LuBiK2F8 (P4/mmm)

This crystal was built from LaAgF4 (P4/mmm; itself a constructed crystal) by replacing Ag by K, then making a 2 + 2 superlattice of La and Lu (001) planes, then replacing La by Bi.

How was it computed?
GPAW relaxed the cell in PBEsol, with GPAW's PBE PAW data sets, plane waves to 600 eV, Gaussian smearing of 0.02 eV. That geometry also served for the hybrid HSE06 (VASP). A copy was also relaxed with the machine-learned potential SevenNet-0.

Computing times, on virtual CPUs of a shared Intel Xeon server
Method | k-points | One run
PBEsol (GPAW) | 5×5×1 | 2.2 min on 8 CPUs
r2SCAN (GPAW) | 5×5×1 | 32 min on 8 CPUs
r2SCANh (VASP) | 3×3×1 | not given
HSE06 (VASP) | 3×3×1 | not given
HSE06+BSE (VASP) | 5×5×1 | not given
SevenNet-0 | n/a | under 1 s on 1 CPU
One run is the wall time to compute the 24-atom cell from scratch, at fixed geometry with those k-points, plus any analysis of its bands, orbitals and charges, which differs between methods. The time of a method with +BSE in its name includes its semilocal bands and screening, but not the run whose gap it borrows.

Spin-orbit coupling is left out of the properties listed below, though the crystal holds Bi.

Where are the atoms?
The crystal is tetragonal (P4/mmm). Its primitive cell in extended XYZ format, in Å:
24
Lattice="3.8616 0 0 0 3.8616 0 0 0 24.7378" pbc="T T T"
F 0 1.931 1.935
F 0 1.931 7.984
F 0 1.931 14.046
F 0 1.931 20.362
F 0 1.931 4.385
F 0 1.931 10.434
F 0 1.931 16.745
F 0 1.931 23.06
F 1.931 0 1.935
F 1.931 0 7.984
F 1.931 0 14.046
F 1.931 0 20.362
F 1.931 0 4.385
F 1.931 0 10.434
F 1.931 0 16.745
F 1.931 0 23.06
K 0 0 0.13
K 0 0 6.184
K 0 0 12.239
K 0 0 18.553
Lu 1.931 1.931 3.159
Lu 1.931 1.931 9.21
Bi 1.931 1.931 15.396
Bi 1.931 1.931 21.711

What does the calculation predict?
Property | Method and value
Band gap (eV) | PBEsol gives 3.85, HSE06 gives 5.48
Formation energy (eV/atom) | PBEsol gives −3.094, SevenNet-0 gives −3.127
Volume per atom (Å³) | PBEsol gives 15.37, SevenNet-0 gives 15.82
Bulk modulus (GPa) | SevenNet-0 gives 60

In PBEsol the gap is indirect; the valence edge is mainly F p and Bi s; the conduction edge is mainly Bi p.

What is known of its stability?
At 0 K, SevenNet-0 finds no imaginary vibration at the zone centre.